Relaxed point defects in ZrNiSi (Pnma)

Each is one defect in a periodic cell, named by the atoms that it adds and removes. Nearby atoms may have rearranged, and its site needn't be the most stable one. Unless it was free, the lattice is the bulk crystal's, which may come from another functional.

One Zr vacancy (Ni16Si16Zr15), relaxed in r2SCAN:
47
Lattice="-6.4672 0 7.2517 -6.4672 0 -7.2517 6.4672 -7.5988 0" pbc="T T T"
Si -1.729 -4.793 -6.406
Zr -3.158 -2.855 -4.999
Si -5.098 -0.9 -4.499
Ni -0.931 -4.714 -4.098
Ni -7.399 -0.985 -4.098
Ni 0.928 -6.649 -3.185
Ni -5.552 -2.838 -3.188
Si -1.424 -6.649 -2.826
Si -7.918 -2.858 -2.819
Si -1.451 -2.841 -2.819
Zr -3.323 -4.761 -2.258
Zr -9.791 -0.938 -2.258
Zr -3.353 -0.95 -2.304
Zr -0.095 -4.749 -1.364
Zr -6.563 -0.95 -1.364
Zr -6.555 -4.75 -1.323
Si 1.779 -6.649 -0.821
Si -4.677 -2.834 -0.803
Si -4.671 -6.649 -0.695
Ni -2.315 -6.649 -0.464
Ni -8.782 -2.873 -0.461
Ni -2.315 -2.826 -0.461
Ni 4.156 -6.649 -0.438
Ni 2.343 -4.763 0.438
Ni -4.124 -4.72 0.448
Ni -10.591 -0.979 0.448
Ni -4.125 -0.936 0.438
Si -1.786 -4.744 0.794
Si -8.254 -0.955 0.794
Si -1.729 -0.906 0.846
Zr 0.095 -6.649 1.354
Zr 0.084 -2.878 1.355
Zr -6.383 -2.821 1.355
Zr -3.178 -6.649 2.234
Zr 3.355 -6.649 2.277
Zr -3.158 -2.845 2.253
Si -5.098 -4.799 2.752
Si 1.449 -4.76 2.833
Si -5.018 -0.939 2.833
Ni -0.92 -4.764 3.186
Ni -7.387 -0.936 3.186
Ni 0.901 -6.649 4.106
Ni -5.552 -2.861 4.063
Si -1.465 -6.649 4.439
Zr -3.353 -4.75 4.948
Zr -6.555 -0.949 5.928
Si -4.677 -2.865 6.449

One Ni vacancy (Ni15Si16Zr16), relaxed in r2SCAN:
47
Lattice="-6.4672 0 7.2517 -6.4672 0 -7.2517 6.4672 -7.5988 0" pbc="T T T"
Si -1.769 -4.733 -6.437
Zr 0.101 -6.649 -5.856
Zr -3.139 -2.829 -4.992
Si -5.03 -0.906 -4.418
Ni -0.943 -4.716 -4.093
Ni -7.41 -0.983 -4.093
Ni -5.553 -2.817 -3.166
Si -1.434 -6.649 -2.885
Si -7.921 -2.856 -2.819
Si -1.453 -2.843 -2.819
Zr -3.324 -4.748 -2.271
Zr -9.791 -0.951 -2.271
Zr -3.306 -0.954 -2.238
Zr -6.557 -4.753 -1.353
Zr -0.069 -4.8 -1.398
Zr -6.536 -0.899 -1.398
Si -4.686 -6.649 -0.796
Si -4.692 -2.843 -0.807
Si 1.836 -6.649 -0.723
Ni -2.333 -6.649 -0.454
Ni -2.318 -2.852 -0.458
Ni -8.785 -2.847 -0.458
Ni 4.191 -6.649 -0.43
Ni -4.126 -4.741 0.428
Ni -10.593 -0.958 0.428
Ni 2.342 -4.723 0.472
Ni -4.126 -0.976 0.472
Si -1.762 -4.749 0.78
Si -8.229 -0.95 0.78
Si -1.769 -0.966 0.814
Zr 0.097 -6.649 1.376
Zr -6.361 -2.853 1.364
Zr 0.106 -2.846 1.364
Zr 3.323 -6.649 2.25
Zr -3.149 -6.649 2.252
Zr -3.139 -2.87 2.26
Si -5.03 -4.793 2.833
Si 1.459 -4.736 2.833
Si -5.008 -0.963 2.833
Ni -0.902 -4.749 3.175
Ni -7.369 -0.95 3.175
Ni 0.909 -6.649 4.077
Ni -5.553 -2.882 4.086
Si -1.456 -6.649 4.423
Zr -3.306 -4.745 5.014
Zr -6.557 -0.946 5.899
Si -4.692 -2.856 6.444

One Si vacancy (Ni16Si15Zr16), relaxed in r2SCAN:
47
Lattice="-6.4672 0 7.2517 -6.4672 0 -7.2517 6.4672 -7.5988 0" pbc="T T T"
Si -1.792 -4.755 -6.473
Zr 0.096 -6.649 -5.914
Zr -3.144 -2.849 -4.991
Si -4.988 -0.93 -4.42
Ni -0.89 -4.744 -4.073
Ni -7.357 -0.955 -4.073
Ni 0.943 -6.649 -3.164
Ni -5.532 -2.829 -3.165
Si -7.898 -2.881 -2.855
Si -1.431 -2.818 -2.855
Si -1.441 -6.649 -2.811
Zr -3.318 -4.735 -2.27
Zr -9.785 -0.964 -2.27
Zr -3.313 -0.984 -2.213
Zr -6.609 -4.868 -1.447
Zr -0.099 -4.727 -1.357
Zr -6.566 -0.972 -1.357
Si -4.679 -6.649 -0.833
Si 1.764 -6.649 -0.836
Si -4.729 -2.887 -0.803
Ni -2.348 -6.649 -0.421
Ni 4.039 -6.649 -0.378
Ni -8.818 -2.852 -0.449
Ni -2.351 -2.847 -0.449
Ni -4.151 -4.777 0.458
Ni 2.297 -4.744 0.465
Ni -4.17 -0.955 0.465
Ni -10.619 -0.922 0.458
Si -1.795 -4.756 0.791
Si -8.262 -0.943 0.791
Si -1.792 -0.944 0.778
Zr 0.117 -6.649 1.355
Zr -6.39 -2.86 1.369
Zr 0.077 -2.839 1.369
Zr 3.325 -6.649 2.295
Zr -3.144 -2.85 2.261
Zr -3.037 -6.649 2.363
Si -4.988 -4.769 2.832
Si 1.44 -4.742 2.832
Si -5.027 -0.957 2.832
Ni -0.947 -4.826 3.148
Ni -7.414 -0.873 3.148
Ni 0.948 -6.649 4.063
Ni -5.532 -2.87 4.087
Zr -3.313 -4.716 5.039
Zr -6.609 -0.831 5.804
Si -4.729 -2.812 6.448
